Relaxed structures from a DFT study of these cases:
- HfCl4 adsorbed on a full inhibitor layer of bis(dimethylamino)dimethylsilane (bound by SiMe2(NMe2)2 + H* → SiC4H12N* + C2H7N; 1.4 per nm²) on Cu2O(100) with 5.6 bridging OH per nm² (a model of copper's native oxide)
- the reaction O-H* + HfCl4 → O-HfCl3* + HCl at a full inhibitor layer of bis(dimethylamino)dimethylsilane (bound by SiMe2(NMe2)2 + H* → SiC4H12N* + C2H7N; 1.4 per nm²) on Cu2O(100) with 5.6 bridging OH per nm² (a model of copper's native oxide)
- the reaction O-[C4H12NSi]* + HfCl4 → O-HfCl3* + [C4H12NSi]Cl at a full inhibitor layer of bis(dimethylamino)dimethylsilane (bound by SiMe2(NMe2)2 + H* → SiC4H12N* + C2H7N; 1.4 per nm²) on Cu2O(100) with 5.6 bridging OH per nm² (a model of copper's native oxide)
- the reaction HfCl4 → HfCl3* + Cl* at a full inhibitor layer of bis(dimethylamino)dimethylsilane (bound by SiMe2(NMe2)2 + H* → SiC4H12N* + C2H7N; 1.4 per nm²) on Cu2O(100) with 5.6 bridging OH per nm² (a model of copper's native oxide)
- HfCl4 adsorbed on a full inhibitor layer of bis(dimethylamino)dimethylsilane (bound by SiMe2(NMe2)2 + H* → SiC4H12N* + C2H7N; 1.4 per nm²), less one molecule per cell, on Cu2O(100) with 5.6 bridging OH per nm² (a model of copper's native oxide)
- the reaction HfCl4 → HfCl3* + Cl* at a full inhibitor layer of bis(dimethylamino)dimethylsilane (bound by SiMe2(NMe2)2 + H* → SiC4H12N* + C2H7N; 1.4 per nm²), less one molecule per cell, on Cu2O(100) with 5.6 bridging OH per nm² (a model of copper's native oxide)
- the reaction O-H* + HfCl4 → O-HfCl3* + HCl at a full inhibitor layer of bis(dimethylamino)dimethylsilane (bound by SiMe2(NMe2)2 + H* → SiC4H12N* + C2H7N; 1.4 per nm²), less one molecule per cell, on Cu2O(100) with 5.6 bridging OH per nm² (a model of copper's native oxide)
- the reaction O-[C4H12NSi]* + HfCl4 → O-HfCl3* + [C4H12NSi]Cl at a full inhibitor layer of bis(dimethylamino)dimethylsilane (bound by SiMe2(NMe2)2 + H* → SiC4H12N* + C2H7N; 1.4 per nm²), less one molecule per cell, on Cu2O(100) with 5.6 bridging OH per nm² (a model of copper's native oxide)

They can include metastable forms and reference structures, such as a clean host or a free molecule. Learned potentials proposed many of the starting structures, and made any amorphous part.

A slab (C8Cl4Cu64H38HfN2O40Si2), relaxed in r2SCAN+rVV10 with the first 56 atoms held:
159
Lattice="11.9648 0 0 0 11.9648 0 0 0 27.5" pbc="T T F"
H 2.984 0.804 6.008
H 8.967 0.816 6.012
H 5.975 3.802 6.002
H 11.955 3.81 6.005
H 2.991 6.791 6.003
H 8.97 6.787 6
H 5.982 9.79 6.003
H 11.963 9.783 6.015
O 5.976 2.989 6.521
O 11.957 2.994 6.521
O 2.989 5.976 6.522
O 8.971 5.975 6.521
O 5.98 8.975 6.521
O 11.962 8.967 6.53
O 2.984 11.954 6.526
O 8.966 11.963 6.525
Cu 1.565 0.014 7.71
Cu 4.402 0.014 7.711
Cu 7.549 0.019 7.711
Cu 10.384 0.017 7.71
Cu 1.411 3.013 7.706
Cu 4.558 3.011 7.706
Cu 7.394 3.013 7.707
Cu 10.54 3.014 7.707
Cu 1.57 6.001 7.706
Cu 4.406 5.999 7.708
Cu 7.552 5.999 7.706
Cu 10.388 6.001 7.708
Cu 1.416 8.988 7.714
Cu 4.563 8.997 7.706
Cu 7.397 8.995 7.708
Cu 10.542 8.988 7.713
O 5.975 0.001 8.656
O 2.984 2.989 8.651
O 8.967 2.991 8.653
O 5.98 5.982 8.652
O 11.962 5.983 8.652
O 2.992 8.972 8.655
O 8.968 8.971 8.656
O 11.957 11.963 8.655
Cu 2.983 1.487 9.713
Cu 5.978 1.505 9.71
Cu 8.969 1.488 9.714
Cu 11.959 1.503 9.708
Cu 2.985 4.491 9.708
Cu 5.98 4.481 9.716
Cu 8.97 4.493 9.71
Cu 11.96 4.482 9.714
Cu 2.989 7.469 9.715
Cu 5.978 7.486 9.708
Cu 8.969 7.469 9.718
Cu 11.961 7.485 9.71
Cu 2.986 10.476 9.71
Cu 5.977 10.463 9.717
Cu 8.969 10.476 9.71
Cu 11.958 10.46 9.715
O 9.02 0.001 10.779
O 0.051 2.987 10.79
O 6.057 2.985 10.796
O 3.011 5.976 10.796
O 8.91 5.982 10.796
O 5.882 8.969 10.777
O 11.906 8.975 10.795
O 2.979 11.962 10.778
Cu 4.498 0.025 11.804
Cu 7.579 3.043 11.847
Cu 10.429 6.011 11.848
Cu 7.366 8.969 11.85
Cu 10.352 8.969 11.794
Cu 10.464 0.041 11.905
Cu 7.567 0.054 11.895
Cu 1.558 3.011 11.857
Cu 4.585 2.987 11.9
Cu 10.534 3.077 11.875
Cu 4.467 5.879 11.931
Cu 7.428 5.932 11.908
Cu 1.502 6 11.858
Cu 1.418 8.933 11.886
Cu 4.392 8.914 11.86
Cu 1.506 11.96 11.866
O 5.999 11.961 12.849
O 0.023 0.083 12.933
O 3.063 3.018 12.924
O 9.056 3.13 12.938
O 11.948 6.038 12.899
O 8.866 9.064 12.873
O 5.954 5.772 13.018
O 2.909 8.889 12.951
Cu 9.17 1.288 13.623
Cu 5.732 10.349 13.744
Cu 9.002 10.821 13.679
Cu 2.975 1.423 13.831
Cu 6.254 1.567 13.783
Cu 5.832 7.42 13.838
Cu 8.819 7.486 13.806
Cu 11.646 7.617 13.799
Cu 2.995 10.487 13.848
Cu 0.11 1.677 13.853
Cu 0.01 4.493 13.903
Cu 2.829 4.565 13.904
Cu 9.044 4.699 13.902
Cu 2.867 7.337 13.944
Cu 11.592 10.525 13.86
Cu 6.308 4.21 13.951
O 5.575 8.905 14.914
O 11.26 9.062 14.898
O 2.893 11.942 14.974
O 6.645 2.797 15.11
O 0.011 3.065 15.101
O 2.581 5.939 15.103
O 8.838 6.124 15.051
Cl 7.851 11.301 15.539
H 3.623 0.002 15.606
O 9.606 1.683 15.591
H 9.591 6.35 15.631
H 6.284 8.995 15.564
H 10.345 2.319 15.655
H 0.806 3.087 15.653
H 3.183 5.859 15.888
H 5.653 6.509 16.191
Hf 7.76 1.856 16.358
H 5.74 4.752 16.396
H 1.813 8.03 16.369
Si 11.462 8.933 16.537
H 1.779 9.788 16.511
Cl 3.484 2.823 16.669
H 0.38 6.235 16.801
C 5.531 5.692 16.912
C 1.322 8.863 16.878
N 10.655 7.467 17.045
H 11.167 11.337 16.957
H 9.669 10.498 17.334
H 10.897 5.4 17.383
N 4.162 5.697 17.438
H 8.776 8.342 17.424
C 10.753 10.422 17.392
C 11.473 6.331 17.453
H 4.037 7.792 17.494
H 6.283 5.819 17.702
Cl 8.478 3.632 17.765
H 8.878 6.617 17.782
C 9.424 7.564 17.829
H 1.535 8.789 17.947
Cl 6.358 0.813 18.003
Si 3.66 4.218 18.219
H 1.226 4.61 18.178
C 3.9 6.94 18.167
H 11.037 10.399 18.448
H 11.822 6.421 18.493
H 2.872 6.958 18.526
C 1.963 4.359 18.941
H 9.617 7.791 18.888
H 4.58 7.07 19.021
H 5.903 3.566 19.062
H 1.688 3.389 19.361
C 4.892 3.631 19.466
H 1.904 5.098 19.743
H 4.628 2.648 19.856
H 4.901 4.339 20.301

A slab (C4Cl3Cu64H26HfNO40Si), relaxed in r2SCAN+rVV10 with the first 56 atoms held:
140
Lattice="11.9648 0 0 0 11.9648 0 0 0 27.5" pbc="T T F"
H 2.984 0.804 6.008
H 8.967 0.816 6.012
H 5.975 3.802 6.002
H 11.955 3.81 6.005
H 2.991 6.791 6.003
H 8.97 6.787 6
H 5.982 9.79 6.003
H 11.963 9.783 6.015
O 5.976 2.989 6.521
O 11.957 2.994 6.521
O 2.989 5.976 6.522
O 8.971 5.975 6.521
O 5.98 8.975 6.521
O 11.962 8.967 6.53
O 2.984 11.954 6.526
O 8.966 11.963 6.525
Cu 1.565 0.014 7.71
Cu 4.402 0.014 7.711
Cu 7.549 0.019 7.711
Cu 10.384 0.017 7.71
Cu 1.411 3.013 7.706
Cu 4.558 3.011 7.706
Cu 7.394 3.013 7.707
Cu 10.54 3.014 7.707
Cu 1.57 6.001 7.706
Cu 4.406 5.999 7.708
Cu 7.552 5.999 7.706
Cu 10.388 6.001 7.708
Cu 1.416 8.988 7.714
Cu 4.563 8.997 7.706
Cu 7.397 8.995 7.708
Cu 10.542 8.988 7.713
O 5.975 0.001 8.656
O 2.984 2.989 8.651
O 8.967 2.991 8.653
O 5.98 5.982 8.652
O 11.962 5.983 8.652
O 2.992 8.972 8.655
O 8.968 8.971 8.656
O 11.957 11.963 8.655
Cu 2.983 1.487 9.713
Cu 5.978 1.505 9.71
Cu 8.969 1.488 9.714
Cu 11.959 1.503 9.708
Cu 2.985 4.491 9.708
Cu 5.98 4.481 9.716
Cu 8.97 4.493 9.71
Cu 11.96 4.482 9.714
Cu 2.989 7.469 9.715
Cu 5.978 7.486 9.708
Cu 8.969 7.469 9.718
Cu 11.961 7.485 9.71
Cu 2.986 10.476 9.71
Cu 5.977 10.463 9.717
Cu 8.969 10.476 9.71
Cu 11.958 10.46 9.715
O 9.065 0.001 10.782
O 0.002 2.984 10.789
O 6.013 2.987 10.792
O 3.052 5.975 10.786
O 8.948 5.983 10.792
O 5.91 8.97 10.786
O 11.891 8.973 10.794
O 2.962 11.963 10.789
Cu 7.53 3.072 11.837
Cu 1.551 5.979 11.844
Cu 10.472 5.992 11.836
Cu 10.368 8.975 11.838
Cu 4.502 11.954 11.797
Cu 7.614 0.031 11.898
Cu 1.495 2.973 11.861
Cu 4.53 2.964 11.877
Cu 10.472 3.075 11.857
Cu 4.515 5.943 11.909
Cu 7.477 5.993 11.909
Cu 1.407 8.963 11.879
Cu 4.401 8.972 11.853
Cu 7.39 8.986 11.872
Cu 1.497 11.928 11.899
Cu 10.465 11.961 11.97
O 6.031 11.924 12.816
O 3.009 2.962 12.906
O 8.997 3.163 12.924
O 0.038 5.971 12.873
O 2.903 8.97 12.932
O 8.884 9.094 12.914
O 5.995 5.905 13.006
O 0.028 11.933 12.998
Cu 9.139 1.315 13.621
Cu 6.104 1.589 13.678
Cu 2.975 7.372 13.845
Cu 8.901 7.51 13.837
Cu 11.742 7.543 13.793
Cu 5.733 10.368 13.787
Cu 9.007 10.835 13.765
Cu 3.012 1.417 13.886
Cu 11.878 1.561 13.896
Cu 6.204 4.328 13.932
Cu 11.895 4.42 13.854
Cu 2.971 4.52 13.868
Cu 9.056 4.722 13.9
Cu 5.82 7.501 13.9
Cu 3.02 10.54 13.885
Cu 11.657 10.402 13.951
O 2.948 0.003 15.046
O 6.406 2.856 15
O 2.917 5.944 15.034
O 11.443 8.916 14.992
O 5.484 8.956 14.975
O 11.753 3.006 15.058
O 8.96 6.14 15.065
O 9.215 1.837 15.58
H 3.702 5.95 15.596
H 9.741 6.349 15.627
H 3.7 0.041 15.663
H 9.946 2.467 15.686
H 0.529 3.009 15.678
H 6.122 9.059 15.693
Cl 7.879 11.226 15.668
Hf 7.325 1.761 16.279
H 0.659 5.966 16.285
H 2.059 7.909 16.392
Si 11.657 8.64 16.614
H 1.934 9.637 16.727
H 11.293 4.995 16.939
N 10.96 7.071 16.982
C 1.517 8.656 16.976
C 11.862 5.923 17.068
Cl 5.364 0.649 17.217
H 9.715 10.019 17.343
H 11.204 10.948 17.271
C 10.784 9.978 17.554
H 9.366 6.032 17.884
H 9.18 7.785 17.863
H 0.411 5.867 18.039
C 9.902 6.98 17.992
H 1.721 8.467 18.034
Cl 7.77 3.195 18.086
H 10.917 9.861 18.632
H 10.298 7.028 19.016

A slab (C4Cl4Cu64H27HfNO40Si), relaxed in r2SCAN+rVV10 with the first 56 atoms held:
142
Lattice="11.9648 0 0 0 11.9648 0 0 0 27.5" pbc="T T F"
H 2.984 0.804 6.008
H 8.967 0.816 6.012
H 5.975 3.802 6.002
H 11.955 3.81 6.005
H 2.991 6.791 6.003
H 8.97 6.787 6
H 5.982 9.79 6.003
H 11.963 9.783 6.015
O 5.976 2.989 6.521
O 11.957 2.994 6.521
O 2.989 5.976 6.522
O 8.971 5.975 6.521
O 5.98 8.975 6.521
O 11.962 8.967 6.53
O 2.984 11.954 6.526
O 8.966 11.963 6.525
Cu 1.565 0.014 7.71
Cu 4.402 0.014 7.711
Cu 7.549 0.019 7.711
Cu 10.384 0.017 7.71
Cu 1.411 3.013 7.706
Cu 4.558 3.011 7.706
Cu 7.394 3.013 7.707
Cu 10.54 3.014 7.707
Cu 1.57 6.001 7.706
Cu 4.406 5.999 7.708
Cu 7.552 5.999 7.706
Cu 10.388 6.001 7.708
Cu 1.416 8.988 7.714
Cu 4.563 8.997 7.706
Cu 7.397 8.995 7.708
Cu 10.542 8.988 7.713
O 5.975 0.001 8.656
O 2.984 2.989 8.651
O 8.967 2.991 8.653
O 5.98 5.982 8.652
O 11.962 5.983 8.652
O 2.992 8.972 8.655
O 8.968 8.971 8.656
O 11.957 11.963 8.655
Cu 2.983 1.487 9.713
Cu 5.978 1.505 9.71
Cu 8.969 1.488 9.714
Cu 11.959 1.503 9.708
Cu 2.985 4.491 9.708
Cu 5.98 4.481 9.716
Cu 8.97 4.493 9.71
Cu 11.96 4.482 9.714
Cu 2.989 7.469 9.715
Cu 5.978 7.486 9.708
Cu 8.969 7.469 9.718
Cu 11.961 7.485 9.71
Cu 2.986 10.476 9.71
Cu 5.977 10.463 9.717
Cu 8.969 10.476 9.71
Cu 11.958 10.46 9.715
O 8.956 0.005 10.792
O 0.024 2.985 10.788
O 5.992 2.988 10.795
O 3.101 5.976 10.785
O 8.926 5.984 10.784
O 6.008 8.966 10.79
O 11.925 8.968 10.793
O 2.881 11.962 10.78
Cu 7.447 0.009 11.842
Cu 10.482 3.001 11.845
Cu 1.582 5.919 11.807
Cu 10.465 5.934 11.787
Cu 1.477 8.91 11.838
Cu 4.391 11.924 11.812
Cu 10.386 0.02 11.942
Cu 1.519 2.97 11.868
Cu 4.526 2.953 11.902
Cu 7.482 2.996 11.878
Cu 4.562 5.909 11.909
Cu 7.482 5.938 11.92
Cu 4.511 8.935 11.856
Cu 7.495 9.059 11.872
Cu 10.437 9.071 11.879
Cu 1.399 11.94 11.872
O 0.039 5.851 12.785
O 5.903 11.919 12.835
O 3.016 2.958 12.948
O 8.993 3.039 12.921
O 2.991 8.885 12.886
O 6.024 5.806 13.035
O 8.959 9.267 12.97
O 11.894 11.911 12.984
Cu 6.005 1.579 13.708
Cu 0.003 7.422 13.718
Cu 8.888 1.409 13.804
Cu 0.016 4.34 13.827
Cu 8.995 7.631 13.802
Cu 5.999 10.359 13.818
Cu 2.874 10.451 13.836
Cu 2.866 1.375 13.863
Cu 11.949 1.512 13.923
Cu 3.061 4.512 13.919
Cu 9.104 4.641 13.857
Cu 3.086 7.334 13.866
Cu 6.088 7.417 13.91
Cu 0.02 10.31 13.873
Cu 6.214 4.216 13.955
Cu 8.653 10.799 13.981
O 9.102 6.165 14.891
O 0.007 8.805 14.916
O 0.092 2.958 15.043
O 6.246 8.918 14.954
O 2.696 11.886 14.976
O 3.092 5.939 15.085
O 6.184 2.765 15.203
O 8.571 0.239 15.316
H 9.867 6.334 15.489
H 5.322 2.861 15.643
H 11.277 2.982 15.619
H 3.911 5.941 15.597
H 3.425 11.894 15.615
H 5.657 8.972 15.715
H 9.391 0.101 15.818
H 0.808 5.973 16.198
Cl 9.109 3.157 16.427
Cl 5.594 11.83 16.373
Si 11.779 8.615 16.542
H 9.653 9.878 16.635
Hf 7.33 1.537 16.757
N 11.063 7.043 16.849
H 11.076 10.926 16.847
H 11.469 4.978 16.86
H 2.18 8.013 16.861
C 0.039 5.926 16.972
H 1.921 9.744 17.105
C 10.633 9.96 17.116
C 1.506 8.752 17.304
H 9.256 7.715 17.711
H 9.516 5.974 17.79
H 0.541 5.909 17.95
C 10.011 6.946 17.868
Cl 6.001 2.846 18.206
H 10.469 9.974 18.195
H 1.498 8.598 18.386
Cl 8.438 0.366 18.459
H 10.405 7.041 18.889

A slab (C4Cl4Cu64H27HfNO40Si), relaxed in r2SCAN+rVV10 with the first 56 atoms held:
142
Lattice="11.9648 0 0 0 11.9648 0 0 0 27.5" pbc="T T F"
H 2.984 0.804 6.008
H 8.967 0.816 6.012
H 5.975 3.802 6.002
H 11.955 3.81 6.005
H 2.991 6.791 6.003
H 8.97 6.787 6
H 5.982 9.79 6.003
H 11.963 9.783 6.015
O 5.976 2.989 6.521
O 11.957 2.994 6.521
O 2.989 5.976 6.522
O 8.971 5.975 6.521
O 5.98 8.975 6.521
O 11.962 8.967 6.53
O 2.984 11.954 6.526
O 8.966 11.963 6.525
Cu 1.565 0.014 7.71
Cu 4.402 0.014 7.711
Cu 7.549 0.019 7.711
Cu 10.384 0.017 7.71
Cu 1.411 3.013 7.706
Cu 4.558 3.011 7.706
Cu 7.394 3.013 7.707
Cu 10.54 3.014 7.707
Cu 1.57 6.001 7.706
Cu 4.406 5.999 7.708
Cu 7.552 5.999 7.706
Cu 10.388 6.001 7.708
Cu 1.416 8.988 7.714
Cu 4.563 8.997 7.706
Cu 7.397 8.995 7.708
Cu 10.542 8.988 7.713
O 5.975 0.001 8.656
O 2.984 2.989 8.651
O 8.967 2.991 8.653
O 5.98 5.982 8.652
O 11.962 5.983 8.652
O 2.992 8.972 8.655
O 8.968 8.971 8.656
O 11.957 11.963 8.655
Cu 2.983 1.487 9.713
Cu 5.978 1.505 9.71
Cu 8.969 1.488 9.714
Cu 11.959 1.503 9.708
Cu 2.985 4.491 9.708
Cu 5.98 4.481 9.716
Cu 8.97 4.493 9.71
Cu 11.96 4.482 9.714
Cu 2.989 7.469 9.715
Cu 5.978 7.486 9.708
Cu 8.969 7.469 9.718
Cu 11.961 7.485 9.71
Cu 2.986 10.476 9.71
Cu 5.977 10.463 9.717
Cu 8.969 10.476 9.71
Cu 11.958 10.46 9.715
O 8.937 0.003 10.788
O 0.016 2.985 10.791
O 6.025 2.99 10.792
O 3.133 5.974 10.78
O 8.927 5.986 10.791
O 6.004 8.968 10.792
O 11.899 8.967 10.799
O 2.891 11.961 10.78
Cu 7.434 0.018 11.844
Cu 1.533 2.949 11.844
Cu 1.609 5.921 11.792
Cu 10.487 5.953 11.765
Cu 1.461 8.912 11.834
Cu 4.496 8.948 11.846
Cu 4.391 11.949 11.834
Cu 4.57 2.913 11.921
Cu 10.479 3.025 11.862
Cu 7.531 3.059 11.859
Cu 4.6 5.943 11.899
Cu 7.491 5.966 11.941
Cu 7.46 9.075 11.915
Cu 10.413 9.078 11.899
Cu 1.395 11.911 11.855
Cu 10.38 11.956 11.919
O 0.064 5.864 12.763
O 5.901 0.03 12.859
O 3.028 2.849 12.921
O 2.981 8.885 12.879
O 9.007 3.11 12.968
O 8.934 9.284 13.001
O 11.882 11.853 12.956
O 6.036 5.871 13.055
Cu 9.093 1.373 13.727
Cu 6.281 1.634 13.713
Cu 0.044 7.418 13.725
Cu 5.897 4.142 13.794
Cu 0.045 4.344 13.792
Cu 3.082 7.314 13.833
Cu 2.801 10.434 13.847
Cu 5.869 10.424 13.836
Cu 2.752 1.296 13.86
Cu 11.918 1.472 13.874
Cu 3.165 4.402 13.884
Cu 9.245 4.722 13.856
Cu 5.96 7.492 13.902
Cu 9.003 7.658 13.852
Cu 0.018 10.266 13.871
Cu 8.637 10.83 13.994
H 7.674 3.311 14.885
O 9.176 6.201 14.945
O 0.021 8.782 14.944
O 0.113 2.933 14.97
O 3.128 5.868 14.995
O 5.747 8.97 14.975
O 2.488 11.837 15.001
O 6.815 2.877 15.071
O 8.598 0.282 15.305
H 9.942 6.394 15.543
H 11.327 2.96 15.585
H 3.902 5.908 15.57
H 6.385 9.028 15.695
H 3.171 11.873 15.686
H 9.383 0.103 15.847
H 0.851 5.971 16.131
Cl 5.467 0.22 16.16
Si 11.831 8.596 16.573
Cl 9.366 2.993 16.697
H 9.703 9.852 16.701
Hf 7.348 1.599 16.808
H 11.553 4.953 16.841
C 0.119 5.904 16.941
N 11.127 7.014 16.878
H 2.249 8.019 16.851
H 11.121 10.902 16.904
H 1.967 9.737 17.136
C 10.688 9.931 17.173
C 1.565 8.735 17.314
H 0.668 5.881 17.892
H 9.633 5.923 17.875
C 10.132 6.893 17.95
H 9.373 7.669 17.854
Cl 6.157 3.013 18.235
H 10.536 9.938 18.253
Cl 8.22 0.119 18.42
H 1.568 8.557 18.392
H 10.581 6.965 18.95

A slab (C4Cu64H27NO40Si), relaxed in r2SCAN+rVV10 with the first 56 atoms held:
137
Lattice="11.9648 0 0 0 11.9648 0 0 0 27.5" pbc="T T F"
H 2.984 0.804 6.008
H 8.967 0.816 6.012
H 5.975 3.802 6.002
H 11.955 3.81 6.005
H 2.991 6.791 6.003
H 8.97 6.787 6
H 5.982 9.79 6.003
H 11.963 9.783 6.015
O 5.976 2.989 6.521
O 11.957 2.994 6.521
O 2.989 5.976 6.522
O 8.971 5.975 6.521
O 5.98 8.975 6.521
O 11.962 8.967 6.53
O 2.984 11.954 6.526
O 8.966 11.963 6.525
Cu 1.565 0.014 7.71
Cu 4.402 0.014 7.711
Cu 7.549 0.019 7.711
Cu 10.384 0.017 7.71
Cu 1.411 3.013 7.706
Cu 4.558 3.011 7.706
Cu 7.394 3.013 7.707
Cu 10.54 3.014 7.707
Cu 1.57 6.001 7.706
Cu 4.406 5.999 7.708
Cu 7.552 5.999 7.706
Cu 10.388 6.001 7.708
Cu 1.416 8.988 7.714
Cu 4.563 8.997 7.706
Cu 7.397 8.995 7.708
Cu 10.542 8.988 7.713
O 5.975 0.001 8.656
O 2.984 2.989 8.651
O 8.967 2.991 8.653
O 5.98 5.982 8.652
O 11.962 5.983 8.652
O 2.992 8.972 8.655
O 8.968 8.971 8.656
O 11.957 11.963 8.655
Cu 2.983 1.487 9.713
Cu 5.978 1.505 9.71
Cu 8.969 1.488 9.714
Cu 11.959 1.503 9.708
Cu 2.985 4.491 9.708
Cu 5.98 4.481 9.716
Cu 8.97 4.493 9.71
Cu 11.96 4.482 9.714
Cu 2.989 7.469 9.715
Cu 5.978 7.486 9.708
Cu 8.969 7.469 9.718
Cu 11.961 7.485 9.71
Cu 2.986 10.476 9.71
Cu 5.977 10.463 9.717
Cu 8.969 10.476 9.71
Cu 11.958 10.46 9.715
O 8.981 -0.001 10.789
O 5.977 2.99 10.798
O 11.917 2.986 10.791
O 3.053 5.977 10.784
O 8.975 5.979 10.789
O 5.934 8.97 10.788
O 11.951 8.969 10.787
O 2.989 11.962 10.792
Cu 1.561 5.923 11.842
Cu 10.491 5.932 11.829
Cu 7.427 8.975 11.85
Cu 10.439 8.967 11.83
Cu 7.49 0.007 11.86
Cu 10.472 0.002 11.867
Cu 1.444 2.964 11.864
Cu 4.467 2.974 11.854
Cu 7.45 3.019 11.902
Cu 10.426 3 11.877
Cu 4.538 5.972 11.869
Cu 7.508 5.985 11.891
Cu 1.466 8.949 11.87
Cu 4.446 8.967 11.869
Cu 1.507 11.959 11.877
Cu 4.489 11.963 11.857
O 5.993 0.005 12.921
O 2.952 2.961 12.911
O 0.048 5.855 12.864
O 2.951 8.954 12.946
O 8.936 8.992 12.886
O 0.008 11.953 12.937
O 8.941 3.056 12.976
O 6.02 5.977 12.963
Cu 11.928 7.456 13.747
Cu 8.99 7.429 13.846
Cu 11.913 10.362 13.846
Cu 8.916 10.559 13.84
Cu 2.996 1.396 13.874
Cu 8.939 1.463 13.89
Cu 11.908 1.538 13.913
Cu 5.941 1.572 13.879
Cu 11.923 4.321 13.872
Cu 5.942 4.399 13.895
Cu 3.034 4.531 13.862
Cu 9.097 4.618 13.943
Cu 3.044 7.366 13.867
Cu 5.972 7.56 13.894
Cu 5.96 10.399 13.873
Cu 3.002 10.532 13.885
O 11.816 8.871 14.913
O 8.853 0.01 15.024
O 11.88 2.942 15.112
O 5.901 2.981 15.078
O 3.106 5.946 15.06
O 9.102 6.064 15.077
O 5.952 8.988 15.069
O 3.019 11.95 15.076
H 5.046 2.982 15.528
H 11.015 2.959 15.542
H 3.977 5.939 15.478
H 5.113 8.988 15.547
H 3.868 11.957 15.536
H 9.921 6.268 15.577
H 9.621 11.937 15.608
H 0.934 6.086 16.233
Si 11.802 8.687 16.545
H 2.237 8.129 16.667
H 9.685 9.948 16.841
H 11.638 5.041 16.885
N 11.172 7.097 16.93
H 1.965 9.863 16.887
C 0.177 6.005 17.016
H 11.119 10.978 17.013
C 1.59 8.869 17.149
C 10.693 10 17.261
H 9.363 7.716 17.814
H 9.664 5.984 17.877
H 0.694 5.981 17.987
C 10.14 6.966 17.955
H 1.678 8.743 18.231
H 10.613 9.947 18.349
H 10.543 7.062 18.975

A slab (C4Cl3Cu64H26HfNO40Si), relaxed in r2SCAN+rVV10 with the first 56 atoms held:
140
Lattice="11.9648 0 0 0 11.9648 0 0 0 27.5" pbc="T T F"
H 2.984 0.804 6.008
H 8.967 0.816 6.012
H 5.975 3.802 6.002
H 11.955 3.81 6.005
H 2.991 6.791 6.003
H 8.97 6.787 6
H 5.982 9.79 6.003
H 11.963 9.783 6.015
O 5.976 2.989 6.521
O 11.957 2.994 6.521
O 2.989 5.976 6.522
O 8.971 5.975 6.521
O 5.98 8.975 6.521
O 11.962 8.967 6.53
O 2.984 11.954 6.526
O 8.966 11.963 6.525
Cu 1.565 0.014 7.71
Cu 4.402 0.014 7.711
Cu 7.549 0.019 7.711
Cu 10.384 0.017 7.71
Cu 1.411 3.013 7.706
Cu 4.558 3.011 7.706
Cu 7.394 3.013 7.707
Cu 10.54 3.014 7.707
Cu 1.57 6.001 7.706
Cu 4.406 5.999 7.708
Cu 7.552 5.999 7.706
Cu 10.388 6.001 7.708
Cu 1.416 8.988 7.714
Cu 4.563 8.997 7.706
Cu 7.397 8.995 7.708
Cu 10.542 8.988 7.713
O 5.975 0.001 8.656
O 2.984 2.989 8.651
O 8.967 2.991 8.653
O 5.98 5.982 8.652
O 11.962 5.983 8.652
O 2.992 8.972 8.655
O 8.968 8.971 8.656
O 11.957 11.963 8.655
Cu 2.983 1.487 9.713
Cu 5.978 1.505 9.71
Cu 8.969 1.488 9.714
Cu 11.959 1.503 9.708
Cu 2.985 4.491 9.708
Cu 5.98 4.481 9.716
Cu 8.97 4.493 9.71
Cu 11.96 4.482 9.714
Cu 2.989 7.469 9.715
Cu 5.978 7.486 9.708
Cu 8.969 7.469 9.718
Cu 11.961 7.485 9.71
Cu 2.986 10.476 9.71
Cu 5.977 10.463 9.717
Cu 8.969 10.476 9.71
Cu 11.958 10.46 9.715
O 8.97 0.002 10.794
O 0.054 2.985 10.783
O 6.002 2.989 10.795
O 3.067 5.977 10.784
O 8.912 5.983 10.79
O 6.001 8.967 10.793
O 11.929 8.969 10.797
O 2.9 11.962 10.781
Cu 7.46 0.006 11.845
Cu 7.524 3.03 11.834
Cu 10.516 3.019 11.835
Cu 1.556 5.951 11.822
Cu 10.448 5.971 11.801
Cu 4.411 11.942 11.814
Cu 1.542 2.973 11.867
Cu 4.533 2.969 11.901
Cu 4.518 5.922 11.915
Cu 7.456 5.96 11.919
Cu 1.466 8.934 11.863
Cu 4.501 8.949 11.858
Cu 7.489 9.032 11.875
Cu 10.441 9.037 11.886
Cu 1.434 11.926 11.889
Cu 10.413 11.955 11.934
O 0.018 5.915 12.811
O 5.918 11.946 12.849
O 9.026 3.067 12.902
O 2.986 8.922 12.9
O 3.028 2.972 12.952
O 5.984 5.846 13.026
O 8.958 9.194 12.974
O 11.922 11.876 12.982
Cu 8.979 1.395 13.716
Cu 6.083 1.621 13.689
Cu 0.023 4.375 13.815
Cu 11.913 7.473 13.768
Cu 8.958 7.557 13.823
Cu 6.011 10.378 13.819
Cu 3 1.393 13.883
Cu 0.006 1.497 13.889
Cu 2.981 4.543 13.899
Cu 9.119 4.639 13.875
Cu 3.03 7.371 13.88
Cu 6.085 7.445 13.912
Cu 11.938 10.302 13.918
Cu 3.002 10.479 13.868
Cu 8.701 10.759 13.942
Cu 6.267 4.284 13.953
O 6.519 2.832 15.045
O 0.118 2.959 14.985
O 9.048 6.115 14.961
O 11.859 8.83 15.002
O 6.273 8.941 14.956
O 2.946 11.912 15.017
O 2.979 5.966 15.077
O 8.627 0.226 15.235
H 11.332 2.948 15.6
H 3.778 5.933 15.618
H 9.81 6.32 15.554
H 3.72 11.919 15.601
H 9.461 0.192 15.729
H 5.689 8.996 15.721
H 0.735 6.052 16.196
Hf 7.292 1.711 16.366
Si 11.614 8.641 16.618
Cl 5.869 11.737 16.602
H 9.432 9.831 16.653
H 11.442 4.989 16.844
Cl 9.539 2.468 16.942
N 10.958 7.037 16.9
C 11.943 5.954 16.978
H 2.02 8.135 17.046
H 10.813 10.916 16.952
C 10.389 9.93 17.176
H 1.691 9.857 17.255
C 1.3 8.854 17.448
H 9.479 5.884 17.847
H 9.139 7.613 17.803
H 0.493 5.928 17.948
C 9.931 6.876 17.934
Cl 6.429 2.729 18.3
H 10.194 9.902 18.25
H 1.249 8.712 18.53
H 10.339 6.97 18.95
